Relaxed structures: La4AsTe7

In La4AsTe7, every Te atom was replaced by S or Se. Each began in the structure of La4AsTe7, and the atoms and the lattice relaxed within its symmetry.

La4AsTe7 (P-4m2), relaxed in SG4 (VASP):
{"group": "P-4m2", "cell": {"a": 4.39, "c": 18.321}, "sites": [["As", "1a", 0, 0, 0], ["La", "2g", 0, 0.5, 0.1321], ["La", "2g", 0, 0.5, 0.6386], ["Te", "1b", 0.5, 0.5, 0], ["Te", "1c", 0.5, 0.5, 0.5], ["Te", "1d", 0, 0, 0.5], ["Te", "2g", 0, 0.5, 0.3149], ["Te", "2g", 0, 0.5, 0.817]]}

La4AsTe7 (P-4m2), relaxed in HSE06 (our DFT code):
{"group": "P-4m2", "cell": {"a": 4.45, "c": 18.682}, "sites": [["As", "1a", 0, 0, 0], ["La", "2g", 0, 0.5, 0.1318], ["La", "2g", 0, 0.5, 0.6389], ["Te", "1b", 0.5, 0.5, 0], ["Te", "1c", 0.5, 0.5, 0.5], ["Te", "1d", 0, 0, 0.5], ["Te", "2g", 0, 0.5, 0.3143], ["Te", "2g", 0, 0.5, 0.8163]]}

La4AsTe7 (P-4m2), relaxed in HISS (our DFT code):
{"group": "P-4m2", "cell": {"a": 4.452, "c": 18.699}, "sites": [["As", "1a", 0, 0, 0], ["La", "2g", 0, 0.5, 0.1318], ["La", "2g", 0, 0.5, 0.6388], ["Te", "1b", 0.5, 0.5, 0], ["Te", "1c", 0.5, 0.5, 0.5], ["Te", "1d", 0, 0, 0.5], ["Te", "2g", 0, 0.5, 0.3142], ["Te", "2g", 0, 0.5, 0.8161]]}

La4AsS7 (P-4m2), unstable to distortion according to a learned potential, relaxed in SG4 (VASP):
{"group": "P-4m2", "cell": {"a": 3.961, "c": 16.636}, "sites": [["As", "1a", 0, 0, 0], ["La", "2g", 0, 0.5, 0.1456], ["La", "2g", 0, 0.5, 0.6347], ["S", "1b", 0.5, 0.5, 0], ["S", "1c", 0.5, 0.5, 0.5], ["S", "1d", 0, 0, 0.5], ["S", "2g", 0, 0.5, 0.3214], ["S", "2g", 0, 0.5, 0.8131]]}

La4AsS7 (P-4m2), unstable to distortion according to a learned potential, relaxed in HSE06 (our DFT code):
{"group": "P-4m2", "cell": {"a": 4.01, "c": 16.929}, "sites": [["As", "1a", 0, 0, 0], ["La", "2g", 0, 0.5, 0.1458], ["La", "2g", 0, 0.5, 0.6338], ["S", "1b", 0.5, 0.5, 0], ["S", "1c", 0.5, 0.5, 0.5], ["S", "1d", 0, 0, 0.5], ["S", "2g", 0, 0.5, 0.3208], ["S", "2g", 0, 0.5, 0.8124]]}

La4AsS7 (P-4m2), unstable to distortion according to a learned potential, relaxed in HISS (our DFT code):
{"group": "P-4m2", "cell": {"a": 4.01, "c": 16.926}, "sites": [["As", "1a", 0, 0, 0], ["La", "2g", 0, 0.5, 0.146], ["La", "2g", 0, 0.5, 0.6334], ["S", "1b", 0.5, 0.5, 0], ["S", "1c", 0.5, 0.5, 0.5], ["S", "1d", 0, 0, 0.5], ["S", "2g", 0, 0.5, 0.3207], ["S", "2g", 0, 0.5, 0.8123]]}

La4AsSe7 (P-4m2), unstable to distortion according to a learned potential, relaxed in SG4 (VASP):
{"group": "P-4m2", "cell": {"a": 4.115, "c": 17.296}, "sites": [["As", "1a", 0, 0, 0], ["La", "2g", 0, 0.5, 0.1405], ["La", "2g", 0, 0.5, 0.6369], ["Se", "1b", 0.5, 0.5, 0], ["Se", "1c", 0.5, 0.5, 0.5], ["Se", "1d", 0, 0, 0.5], ["Se", "2g", 0, 0.5, 0.3189], ["Se", "2g", 0, 0.5, 0.8151]]}

La4AsSe7 (P-4m2), unstable to distortion according to a learned potential, relaxed in r2SCAN (our DFT code):
{"group": "P-4m2", "cell": {"a": 4.19, "c": 17.637}, "sites": [["As", "1a", 0, 0, 0], ["La", "2g", 0, 0.5, 0.1402], ["La", "2g", 0, 0.5, 0.6369], ["Se", "1b", 0.5, 0.5, 0], ["Se", "1c", 0.5, 0.5, 0.5], ["Se", "1d", 0, 0, 0.5], ["Se", "2g", 0, 0.5, 0.3183], ["Se", "2g", 0, 0.5, 0.8144]]}

La4AsSe7 (P-4m2), unstable to distortion according to a learned potential, relaxed in HSE06 (our DFT code):
{"group": "P-4m2", "cell": {"a": 4.166, "c": 17.597}, "sites": [["As", "1a", 0, 0, 0], ["La", "2g", 0, 0.5, 0.1399], ["La", "2g", 0, 0.5, 0.6366], ["Se", "1b", 0.5, 0.5, 0], ["Se", "1c", 0.5, 0.5, 0.5], ["Se", "1d", 0, 0, 0.5], ["Se", "2g", 0, 0.5, 0.3182], ["Se", "2g", 0, 0.5, 0.8142]]}

La4AsSe7 (P-4m2), unstable to distortion according to a learned potential, relaxed in HISS (our DFT code):
{"group": "P-4m2", "cell": {"a": 4.166, "c": 17.595}, "sites": [["As", "1a", 0, 0, 0], ["La", "2g", 0, 0.5, 0.1398], ["La", "2g", 0, 0.5, 0.6367], ["Se", "1b", 0.5, 0.5, 0], ["Se", "1c", 0.5, 0.5, 0.5], ["Se", "1d", 0, 0, 0.5], ["Se", "2g", 0, 0.5, 0.3181], ["Se", "2g", 0, 0.5, 0.8141]]}

La4AsSe7 (P-4m2), held on the lattice of La4AsTe7, relaxed in PBEsol (our DFT code):
{"group": "P-4m2", "cell": {"a": 4.407, "c": 18.399}, "sites": [["As", "1a", 0, 0, 0], ["La", "2g", 0, 0.5, 0.1419], ["La", "2g", 0, 0.5, 0.6364], ["Se", "1b", 0.5, 0.5, 0], ["Se", "1c", 0.5, 0.5, 0.5], ["Se", "1d", 0, 0, 0.5], ["Se", "2g", 0, 0.5, 0.3196], ["Se", "2g", 0, 0.5, 0.8142]]}

La4AsSe7 (P-4m2), held on the lattice of La4AsTe7, relaxed in SG4 (VASP):
{"group": "P-4m2", "cell": {"a": 4.39, "c": 18.32}, "sites": [["As", "1a", 0, 0, 0], ["La", "2g", 0, 0.5, 0.1416], ["La", "2g", 0, 0.5, 0.6364], ["Se", "1b", 0.5, 0.5, 0], ["Se", "1c", 0.5, 0.5, 0.5], ["Se", "1d", 0, 0, 0.5], ["Se", "2g", 0, 0.5, 0.3198], ["Se", "2g", 0, 0.5, 0.8145]]}

La4AsSe7 (P-4m2), held on the lattice of La4AsTe7, relaxed in r2SCAN (our DFT code):
{"group": "P-4m2", "cell": {"a": 4.48, "c": 18.766}, "sites": [["As", "1a", 0, 0, 0], ["La", "2g", 0, 0.5, 0.1425], ["La", "2g", 0, 0.5, 0.636], ["Se", "1b", 0.5, 0.5, 0], ["Se", "1c", 0.5, 0.5, 0.5], ["Se", "1d", 0, 0, 0.5], ["Se", "2g", 0, 0.5, 0.3193], ["Se", "2g", 0, 0.5, 0.8135]]}

La4AsSe7 (P-4m2), held on the lattice of La4AsTe7, relaxed in HSE06 (our DFT code):
{"group": "P-4m2", "cell": {"a": 4.449, "c": 18.684}, "sites": [["As", "1a", 0, 0, 0], ["La", "2g", 0, 0.5, 0.1422], ["La", "2g", 0, 0.5, 0.6358], ["Se", "1b", 0.5, 0.5, 0], ["Se", "1c", 0.5, 0.5, 0.5], ["Se", "1d", 0, 0, 0.5], ["Se", "2g", 0, 0.5, 0.3193], ["Se", "2g", 0, 0.5, 0.8135]]}

La4AsSe7 (P-4m2), held on the lattice of La4AsTe7, relaxed in HISS (our DFT code):
{"group": "P-4m2", "cell": {"a": 4.452, "c": 18.698}, "sites": [["As", "1a", 0, 0, 0], ["La", "2g", 0, 0.5, 0.1428], ["La", "2g", 0, 0.5, 0.6353], ["Se", "1b", 0.5, 0.5, 0], ["Se", "1c", 0.5, 0.5, 0.5], ["Se", "1d", 0, 0, 0.5], ["Se", "2g", 0, 0.5, 0.3194], ["Se", "2g", 0, 0.5, 0.8131]]}
